Relaxed surfaces of Hf3Zr6N (Cmc21)

Miller indices refer to the conventional cell with roughly a = 9.7 Å, b = 16.9 Å, c = 5.2 Å. A slab's termination, or an adsorbate's site, needn't be the most stable one. Unless it was free, the lattice is the bulk crystal's, which may come from another functional.

A (021) slab (18 Hf, 6 N and 36 Zr atoms), relaxed in r2SCAN with the first 20 atoms held:
60
Lattice="9.7216 0 0 4.8608 9.9089 0 0 0 26.9968" pbc="T T F"
Zr 9.722 3.738 11.903
Zr 3.251 3.788 11.896
Zr 6.47 3.788 11.896
N 9.722 1.485 12.061
Zr 4.861 9.142 12.159
Zr 8.133 9.1 12.156
Zr 11.31 9.1 12.156
N 9.722 7.619 12.778
Hf 4.861 6.183 13.361
Hf 8.125 6.211 13.373
Hf 11.318 6.211 13.373
Hf 1.596 1.605 13.585
Hf 4.861 1.629 13.604
Hf 8.125 1.605 13.585
Zr 9.722 8.57 14.82
Zr 6.45 8.592 14.856
Zr 12.994 8.592 14.856
Zr 3.251 4.033 15.053
Zr 6.47 4.033 15.053
Zr 9.722 4.05 15.101
Zr 9.722 6.255 7.582
Zr 3.331 6.44 7.654
Zr 6.391 6.44 7.654
Zr 9.722 2.064 7.79
N 9.722 4.132 7.824
Zr 3.341 1.889 7.887
Zr 6.38 1.889 7.887
N 4.861 0.322 8.262
Hf 8.151 8.842 8.918
Hf 11.292 8.842 8.918
Hf 4.861 8.853 8.977
Hf 4.861 4.267 9.206
Hf 8.078 4.335 9.21
Hf 11.365 4.335 9.21
Zr 4.861 1.331 10.422
Zr 1.568 1.352 10.396
Zr 8.153 1.352 10.396
Zr 6.456 6.785 10.632
Zr 12.988 6.785 10.632
Zr 9.722 6.803 10.675
Zr 3.256 1.011 16.304
Zr 6.465 1.011 16.304
Zr 9.722 1.026 16.344
N 4.861 8.668 16.471
Zr 4.861 6.436 16.573
Zr 8.132 6.432 16.627
Zr 11.311 6.432 16.627
N 9.722 4.91 17.128
Hf 4.861 3.439 17.724
Hf 8.12 3.495 17.765
Hf 11.323 3.495 17.765
Hf 6.43 8.841 17.991
Hf 13.013 8.841 17.991
Hf 9.722 8.901 18.021
Zr 3.299 5.716 19.086
Zr 6.423 5.716 19.086
Zr 9.722 5.729 19.112
Zr 3.231 1.387 19.325
Zr 6.491 1.387 19.325
Zr 9.722 1.417 19.371
